Relaxed structures: Cu2Al3 with Ni on 4 of 8 Cu sites

The cell and atoms relaxed within their starting symmetry. The learned potential PET-MAD chose the sites of any additives.

The crystal (Al3CuNi), relaxed in r2SCAN:
{"group": "P3m1", "cell": {"a": 4.068, "c": 4.881}, "sites": [["Al", "1a", 0, 0, 0.9704], ["Al", "1b", "1/3", "2/3", 0.362], ["Al", "1c", "2/3", "1/3", 0.654], ["Cu", "1c", "2/3", "1/3", 0.1535], ["Ni", "1b", "1/3", "2/3", 0.8602]]}
